Relaxed structures: CsScS2

Films of CsScS2 with (11-20) faces were cut to different thicknesses. Each has the bulk's composition, and bare surfaces. Indices refer to the conventional cell of the ordered crystal (P63/mmc). The in-plane lattice was held at the bulk's, and all atoms relaxed.

CsScS2 (P63/mmc), relaxed in r2SCAN+rVV10:
{"group": "P6_3/mmc", "cell": {"a": 3.854, "c": 15.827}, "sites": [["Cs", "2c", "1/3", "2/3", 0.25], ["S", "4f", "1/3", "2/3", 0.5874], ["Sc", "2a", 0, 0, 0]]}

The (11-20) surface of CsScS2 (P63/mmc), 3.8 Å film, relaxed in HSE06:
16
Lattice="15.8379 0 0 0 6.718 0 0 0 14.9145" pbc="T T F"
Cs 11.878 0.818 5.967
Cs 3.959 5.9 5.967
S 1.441 1.639 6.396
S 6.478 1.639 6.396
S 9.36 5.079 6.396
S 14.397 5.079 6.396
Sc 0 3.359 7.395
Sc 7.919 3.359 7.395
Sc 0 0 7.52
Sc 7.919 0 7.52
S 9.36 1.72 8.518
S 14.397 1.72 8.518
S 1.441 4.998 8.518
S 6.478 4.998 8.518
Cs 3.959 2.541 8.947
Cs 11.878 4.177 8.947

The (11-20) surface of CsScS2 (P63/mmc), 3.8 Å film, relaxed in PBEsol:
16
Lattice="15.6354 0 0 0 6.6299 0 0 0 14.9145" pbc="T T F"
Cs 11.727 0.842 6.023
Cs 3.909 5.788 6.023
S 1.451 1.609 6.408
S 6.367 1.609 6.408
S 9.269 5.021 6.408
S 14.184 5.021 6.408
Sc 0 3.315 7.385
Sc 7.818 3.315 7.385
Sc 0 0 7.53
Sc 7.818 0 7.53
S 9.269 1.706 8.506
S 14.184 1.706 8.506
S 1.451 4.924 8.506
S 6.367 4.924 8.506
Cs 3.909 2.473 8.891
Cs 11.727 4.157 8.891

The (11-20) surface of CsScS2 (P63/mmc), 3.8 Å film, relaxed in r2SCAN:
16
Lattice="15.8992 0 0 0 6.7176 0 0 0 14.9145" pbc="T T F"
Cs 11.924 0.874 5.986
Cs 3.975 5.843 5.986
S 1.446 1.639 6.391
S 6.504 1.639 6.391
S 9.396 5.079 6.391
S 14.453 5.079 6.391
Sc 0 3.359 7.397
Sc 7.95 3.359 7.397
Sc 0 0 7.518
Sc 7.95 0 7.518
S 9.396 1.72 8.523
S 14.453 1.72 8.523
S 1.446 4.997 8.523
S 6.504 4.997 8.523
Cs 3.975 2.485 8.929
Cs 11.924 4.233 8.929

The (11-20) surface of CsScS2 (P63/mmc), 3.8 Å film, relaxed in r2SCAN+rVV10:
16
Lattice="15.8232 0 0 0 6.6781 0 0 0 14.9145" pbc="T T F"
Cs 11.867 0.919 6.003
Cs 3.956 5.759 6.003
S 1.45 1.629 6.388
S 6.462 1.629 6.388
S 9.361 5.05 6.388
S 14.373 5.05 6.388
Sc 0 3.339 7.397
Sc 7.912 3.339 7.397
Sc 0 0 7.518
Sc 7.912 0 7.518
S 9.361 1.71 8.526
S 14.373 1.71 8.526
S 1.45 4.968 8.526
S 6.462 4.968 8.526
Cs 3.956 2.42 8.911
Cs 11.867 4.258 8.911

The (11-20) surface of CsScS2 (P63/mmc), 5.7 Å film, relaxed in HSE06:
24
Lattice="15.8379 0 0 0 6.718 0 0 0 16.8289" pbc="T T F"
Cs 11.878 0.742 5.755
Cs 3.959 5.976 5.755
S 1.249 1.341 6.416
S 6.67 1.341 6.416
S 9.168 5.377 6.416
S 14.589 5.377 6.416
Sc 0 3.359 6.848
Sc 7.919 3.359 6.848
Sc 0 0 8.414
Sc 7.919 0 8.414
S 9.455 2.12 8.414
S 14.302 2.12 8.414
Cs 3.959 2.219 8.414
Cs 11.878 4.499 8.414
S 1.536 4.598 8.414
S 6.383 4.598 8.414
Sc 0 3.359 9.981
Sc 7.919 3.359 9.981
S 1.249 1.341 10.413
S 6.67 1.341 10.413
S 9.168 5.377 10.413
S 14.589 5.377 10.413
Cs 11.878 0.742 11.074
Cs 3.959 5.976 11.074

The (11-20) surface of CsScS2 (P63/mmc), 5.7 Å film, relaxed in PBEsol:
24
Lattice="15.6354 0 0 0 6.6299 0 0 0 16.8289" pbc="T T F"
Cs 11.727 0.796 5.87
Cs 3.909 5.834 5.87
S 1.249 1.3 6.445
S 6.569 1.3 6.445
S 9.067 5.33 6.445
S 14.386 5.33 6.445
Sc 0 3.315 6.855
Sc 7.818 3.315 6.855
Sc 0 0 8.414
Sc 7.818 0 8.414
S 9.356 2.103 8.414
S 14.097 2.103 8.414
Cs 3.909 2.161 8.414
S 1.538 4.527 8.414
S 6.279 4.527 8.414
Cs 11.727 4.469 8.414
Sc 0 3.315 9.974
Sc 7.818 3.315 9.974
S 1.249 1.3 10.384
S 6.569 1.3 10.384
S 9.067 5.33 10.384
S 14.386 5.33 10.384
Cs 11.727 0.796 10.959
Cs 3.909 5.834 10.959

The (11-20) surface of CsScS2 (P63/mmc), 5.7 Å film, relaxed in r2SCAN:
24
Lattice="15.8992 0 0 0 6.7176 0 0 0 16.8289" pbc="T T F"
Cs 11.924 0.813 5.808
Cs 3.975 5.905 5.808
S 1.255 1.335 6.416
S 6.695 1.335 6.416
S 9.205 5.382 6.416
S 14.644 5.382 6.416
Sc 0 3.359 6.845
Sc 7.95 3.359 6.845
Sc 0 0 8.414
Sc 7.95 0 8.414
S 9.495 2.124 8.414
S 14.354 2.124 8.414
Cs 3.975 2.187 8.414
Cs 11.924 4.531 8.414
S 1.545 4.594 8.414
S 6.404 4.594 8.414
Sc 0 3.359 9.984
Sc 7.95 3.359 9.984
S 1.255 1.335 10.412
S 6.695 1.335 10.412
S 9.205 5.382 10.412
S 14.644 5.382 10.412
Cs 11.924 0.813 11.021
Cs 3.975 5.905 11.021

The (11-20) surface of CsScS2 (P63/mmc), 5.7 Å film, relaxed in r2SCAN+rVV10:
24
Lattice="15.8232 0 0 0 6.6781 0 0 0 16.8289" pbc="T T F"
Cs 11.867 0.856 5.855
Cs 3.956 5.822 5.855
S 1.257 1.32 6.421
S 6.655 1.32 6.421
S 9.168 5.358 6.421
S 14.567 5.358 6.421
Sc 0 3.339 6.844
Sc 7.912 3.339 6.844
Sc 0 0 8.414
Sc 7.912 0 8.414
Cs 3.956 2.149 8.414
S 9.461 2.113 8.414
S 14.274 2.113 8.414
Cs 11.867 4.529 8.414
S 1.55 4.565 8.414
S 6.362 4.565 8.414
Sc 0 3.339 9.985
Sc 7.912 3.339 9.985
S 1.257 1.32 10.408
S 6.655 1.32 10.408
S 9.168 5.358 10.408
S 14.567 5.358 10.408
Cs 11.867 0.856 10.974
Cs 3.956 5.822 10.974

The (11-20) surface of CsScS2 (P63/mmc), 7.7 Å film, relaxed in HSE06:
32
Lattice="15.8379 0 0 0 6.718 0 0 0 18.7434" pbc="T T F"
Cs 11.878 0.789 5.729
Cs 3.959 5.929 5.729
S 1.24 1.384 6.329
S 6.679 1.384 6.329
S 9.159 5.334 6.329
S 14.598 5.334 6.329
Sc 0 3.359 7.067
Sc 7.919 3.359 7.067
Sc 0 0 8.061
Sc 7.919 0 8.061
Cs 3.959 2.335 8.182
Cs 11.878 4.383 8.182
S 9.393 2.083 8.51
S 14.364 2.083 8.51
S 1.474 4.635 8.51
S 6.445 4.635 8.51
S 1.474 1.276 10.233
S 6.445 1.276 10.233
S 9.393 5.442 10.233
S 14.364 5.442 10.233
Cs 11.878 1.024 10.561
Cs 3.959 5.694 10.561
Sc 0 3.359 10.682
Sc 7.919 3.359 10.682
Sc 0 0 11.677
Sc 7.919 0 11.677
S 9.159 1.975 12.415
S 14.598 1.975 12.415
S 1.24 4.743 12.415
S 6.679 4.743 12.415
Cs 3.959 2.57 13.014
Cs 11.878 4.148 13.014

The (11-20) surface of CsScS2 (P63/mmc), 7.7 Å film, relaxed in PBEsol:
32
Lattice="15.6354 0 0 0 6.6299 0 0 0 18.7434" pbc="T T F"
Cs 11.727 0.835 5.879
Cs 3.909 5.795 5.879
S 1.247 1.343 6.378
S 6.571 1.343 6.378
S 9.064 5.287 6.378
S 14.389 5.287 6.378
Sc 0 3.315 7.068
Sc 7.818 3.315 7.068
Sc 0 0 8.113
Sc 7.818 0 8.113
Cs 3.909 2.281 8.205
Cs 11.727 4.349 8.205
S 9.286 2.08 8.532
S 14.167 2.08 8.532
S 1.468 4.55 8.532
S 6.35 4.55 8.532
S 1.468 1.235 10.212
S 6.35 1.235 10.212
S 9.286 5.395 10.212
S 14.167 5.395 10.212
Cs 11.727 1.034 10.538
Cs 3.909 5.596 10.538
Sc 0 3.315 10.63
Sc 7.818 3.315 10.63
Sc 0 0 11.676
Sc 7.818 0 11.676
S 9.064 1.972 12.366
S 14.389 1.972 12.366
S 1.247 4.658 12.366
S 6.571 4.658 12.366
Cs 3.909 2.48 12.864
Cs 11.727 4.15 12.864

The (11-20) surface of CsScS2 (P63/mmc), 7.7 Å film, relaxed in r2SCAN:
32
Lattice="15.8992 0 0 0 6.7176 0 0 0 18.7434" pbc="T T F"
Cs 11.924 0.856 5.795
Cs 3.975 5.862 5.795
S 1.25 1.38 6.328
S 6.7 1.38 6.328
S 9.2 5.338 6.328
S 14.649 5.338 6.328
Sc 0 3.359 7.057
Sc 7.95 3.359 7.057
Sc 0 0 8.052
Sc 7.95 0 8.052
Cs 3.975 2.313 8.188
Cs 11.924 4.404 8.188
S 9.432 2.084 8.499
S 14.417 2.084 8.499
S 1.482 4.634 8.499
S 6.468 4.634 8.499
S 1.482 1.275 10.245
S 6.468 1.275 10.245
S 9.432 5.443 10.245
S 14.417 5.443 10.245
Cs 11.924 1.046 10.556
Cs 3.975 5.672 10.556
Sc 0 3.359 10.691
Sc 7.95 3.359 10.691
Sc 0 0 11.687
Sc 7.95 0 11.687
S 9.2 1.979 12.415
S 14.649 1.979 12.415
S 1.25 4.738 12.415
S 6.7 4.738 12.415
Cs 3.975 2.503 12.948
Cs 11.924 4.215 12.948

The (11-20) surface of CsScS2 (P63/mmc), 7.7 Å film, relaxed in r2SCAN+rVV10:
32
Lattice="15.8232 0 0 0 6.6781 0 0 0 18.7434" pbc="T T F"
Cs 11.867 0.899 5.865
Cs 3.956 5.779 5.865
S 1.253 1.361 6.342
S 6.658 1.361 6.342
S 9.165 5.317 6.342
S 14.57 5.317 6.342
Sc 0 3.339 7.05
Sc 7.912 3.339 7.05
Sc 0 0 8.078
Sc 7.912 0 8.078
Cs 3.956 2.281 8.197
Cs 11.867 4.397 8.197
S 9.391 2.084 8.509
S 14.343 2.084 8.509
S 1.48 4.594 8.509
S 6.432 4.594 8.509
S 1.48 1.255 10.235
S 6.432 1.255 10.235
S 9.391 5.424 10.235
S 14.343 5.424 10.235
Cs 11.867 1.058 10.547
Cs 3.956 5.62 10.547
Sc 0 3.339 10.666
Sc 7.912 3.339 10.666
Sc 0 0 11.694
Sc 7.912 0 11.694
S 9.165 1.978 12.402
S 14.57 1.978 12.402
S 1.253 4.7 12.402
S 6.658 4.7 12.402
Cs 3.956 2.44 12.878
Cs 11.867 4.238 12.878

The (11-20) surface of CsScS2 (P63/mmc), 9.6 Å film, relaxed in HSE06:
40
Lattice="15.8379 0 0 0 6.718 0 0 0 20.6579" pbc="T T F"
Cs 11.878 0.731 5.627
Cs 3.959 5.987 5.627
S 1.258 1.346 6.374
S 6.661 1.346 6.374
S 9.177 5.372 6.374
S 14.58 5.372 6.374
Sc 0 3.359 6.921
Sc 7.919 3.359 6.921
Cs 3.959 2.255 8.248
Cs 11.878 4.463 8.248
Sc 0 0 8.287
Sc 7.919 0 8.287
S 9.387 2.166 8.457
S 14.37 2.166 8.457
S 1.468 4.552 8.457
S 6.451 4.552 8.457
Cs 11.878 0.987 10.329
S 1.327 1.144 10.329
S 6.592 1.144 10.329
Sc 0 3.359 10.329
Sc 7.919 3.359 10.329
S 9.246 5.574 10.329
S 14.51 5.574 10.329
Cs 3.959 5.731 10.329
S 9.387 2.166 12.201
S 14.37 2.166 12.201
S 1.468 4.552 12.201
S 6.451 4.552 12.201
Sc 0 0 12.37
Sc 7.919 0 12.37
Cs 3.959 2.255 12.41
Cs 11.878 4.463 12.41
Sc 0 3.359 13.737
Sc 7.919 3.359 13.737
S 1.258 1.346 14.283
S 6.661 1.346 14.283
S 9.177 5.372 14.283
S 14.58 5.372 14.283
Cs 11.878 0.731 15.031
Cs 3.959 5.987 15.031

The (11-20) surface of CsScS2 (P63/mmc), 9.6 Å film, relaxed in PBEsol:
40
Lattice="15.6354 0 0 0 6.6299 0 0 0 20.6579" pbc="T T F"
Cs 11.727 0.804 5.807
Cs 3.909 5.826 5.807
S 1.264 1.309 6.43
S 6.554 1.309 6.43
S 9.082 5.321 6.43
S 14.372 5.321 6.43
Sc 0 3.315 6.943
Sc 7.818 3.315 6.943
Sc 0 0 8.31
Sc 7.818 0 8.31
Cs 3.909 2.203 8.297
Cs 11.727 4.427 8.297
S 9.285 2.146 8.479
S 14.168 2.146 8.479
S 1.467 4.484 8.479
S 6.35 4.484 8.479
Cs 11.727 0.985 10.329
S 1.327 1.119 10.329
S 6.491 1.119 10.329
Sc 0 3.315 10.329
Sc 7.818 3.315 10.329
S 9.145 5.511 10.329
S 14.308 5.511 10.329
Cs 3.909 5.645 10.329
S 9.285 2.146 12.179
S 14.168 2.146 12.179
S 1.467 4.484 12.179
S 6.35 4.484 12.179
Sc 0 0 12.348
Sc 7.818 0 12.348
Cs 3.909 2.203 12.361
Cs 11.727 4.427 12.361
Sc 0 3.315 13.715
Sc 7.818 3.315 13.715
S 1.264 1.309 14.228
S 6.554 1.309 14.228
S 9.082 5.321 14.228
S 14.372 5.321 14.228
Cs 11.727 0.804 14.851
Cs 3.909 5.826 14.851

The (11-20) surface of CsScS2 (P63/mmc), 9.6 Å film, relaxed in r2SCAN:
40
Lattice="15.8992 0 0 0 6.7176 0 0 0 20.6579" pbc="T T F"
Cs 11.924 0.823 5.72
Cs 3.975 5.895 5.72
S 1.268 1.341 6.378
S 6.682 1.341 6.378
S 9.218 5.377 6.378
S 14.631 5.377 6.378
Sc 0 3.359 6.912
Sc 7.95 3.359 6.912
Sc 0 0 8.278
Sc 7.95 0 8.278
Cs 3.975 2.237 8.262
Cs 11.924 4.481 8.262
S 9.425 2.169 8.451
S 14.424 2.169 8.451
S 1.475 4.548 8.451
S 6.474 4.548 8.451
Cs 11.924 0.996 10.329
S 1.332 1.143 10.329
S 6.618 1.143 10.329
Sc 0 3.359 10.329
Sc 7.95 3.359 10.329
S 9.281 5.575 10.329
S 14.568 5.575 10.329
Cs 3.975 5.721 10.329
S 9.425 2.169 12.207
S 14.424 2.169 12.207
S 1.475 4.548 12.207
S 6.474 4.548 12.207
Sc 0 0 12.38
Sc 7.95 0 12.38
Cs 3.975 2.237 12.396
Cs 11.924 4.481 12.396
Sc 0 3.359 13.745
Sc 7.95 3.359 13.745
S 1.268 1.341 14.28
S 6.682 1.341 14.28
S 9.218 5.377 14.28
S 14.631 5.377 14.28
Cs 11.924 0.823 14.938
Cs 3.975 5.895 14.938

The (11-20) surface of CsScS2 (P63/mmc), 9.6 Å film, relaxed in r2SCAN+rVV10:
40
Lattice="15.8232 0 0 0 6.6781 0 0 0 20.6579" pbc="T T F"
Cs 11.867 0.878 5.809
Cs 3.956 5.8 5.809
S 1.274 1.326 6.394
S 6.638 1.326 6.394
S 9.186 5.352 6.394
S 14.549 5.352 6.394
Sc 0 3.339 6.915
Sc 7.912 3.339 6.915
Sc 0 0 8.286
Sc 7.912 0 8.286
Cs 3.956 2.21 8.287
Cs 11.867 4.468 8.287
S 9.389 2.159 8.457
S 14.346 2.159 8.457
S 1.478 4.519 8.457
S 6.434 4.519 8.457
Cs 11.867 0.998 10.329
S 1.332 1.133 10.329
S 6.58 1.133 10.329
Sc 0 3.339 10.329
Sc 7.912 3.339 10.329
S 9.243 5.545 10.329
S 14.491 5.545 10.329
Cs 3.956 5.681 10.329
S 9.389 2.159 12.201
S 14.346 2.159 12.201
S 1.478 4.519 12.201
S 6.434 4.519 12.201
Sc 0 0 12.372
Sc 7.912 0 12.372
Cs 3.956 2.21 12.371
Cs 11.867 4.468 12.371
Sc 0 3.339 13.743
Sc 7.912 3.339 13.743
S 1.274 1.326 14.264
S 6.638 1.326 14.264
S 9.186 5.352 14.264
S 14.549 5.352 14.264
Cs 11.867 0.878 14.849
Cs 3.956 5.8 14.849
